Relaxed structures: P4/nmm BiOF(001) on Fd-3m Si(100)

1 cell of BiOF(001) on 1 of Si(100), with [010] along [011]; the film is strained by +3.0% and +3.0% in the plane and −3.1% along its normal. The learned potential PET-MAD placed the film on the substrate, for up to three pairs of terminations. DFT then relaxed up to 6 Å on each side of the interface, with the rest of the substrate held and the rest of the film rigid, and the same atoms of each slab alone.

The interface (6 Bi, 6 F, 2 H, 6 O and 17 Si atoms), relaxed in r2SCAN+rVV10:
37
Lattice="3.8403 0 0 0 3.8403 0 0 0 53.76" pbc="T T F"
H 1.923 1.659 6.541
H 1.915 3.691 7.691
Si 1.92 2.223 7.915
Si 3.839 1.895 9.206
Si 0 3.818 10.563
Si 1.92 0.002 11.919
Si 1.92 1.92 13.273
Si 0 1.92 14.631
Si 0 0 15.989
Si 1.92 0 17.347
Si 1.92 1.92 18.704
Si 0 1.92 20.062
Si 0 0 21.42
Si 1.92 0 22.778
Si 1.92 1.92 24.135
Si 0 1.921 25.505
Si 0.002 0.001 26.876
Si 1.911 0.004 28.262
Si 2.538 1.925 29.502
F 1.581 1.923 30.997
Bi 3.706 3.828 31.859
O 3.689 1.918 33.136
O 1.81 3.833 33.082
Bi 1.72 1.889 34.367
F 0.063 0.042 35.226
F 1.849 1.917 37.006
Bi 3.773 3.838 37.861
O 3.773 1.917 39.112
O 1.852 3.838 39.112
Bi 1.853 1.919 40.363
F 3.771 3.835 41.221
F 2.034 2.032 42.984
Bi 3.627 3.752 43.879
O 3.728 1.896 45.13
O 1.803 3.82 45.126
Bi 1.638 1.746 46.409
F 0.16 0.208 47.264

The strained slab of P4/nmm BiOF(001) alone (6 Bi, 6 F and 6 O atoms), relaxed in r2SCAN+rVV10:
18
Lattice="3.8403 0 0 0 3.8403 0 0 0 30.24" pbc="T T F"
F 2.1 2.137 6.987
Bi 3.607 3.661 7.823
O 3.768 1.902 9.098
O 1.851 3.818 9.095
Bi 1.754 1.81 10.352
F 0.116 0.15 11.23
F 1.87 1.923 13.017
Bi 3.794 0.003 13.871
O 1.873 0.004 15.122
O 3.794 1.923 15.122
Bi 1.874 1.925 16.373
F 3.792 0.001 17.231
F 2.055 2.038 18.995
Bi 3.647 3.758 19.89
O 3.749 1.902 21.141
O 1.824 3.826 21.137
Bi 1.659 1.752 22.42
F 0.181 0.214 23.275
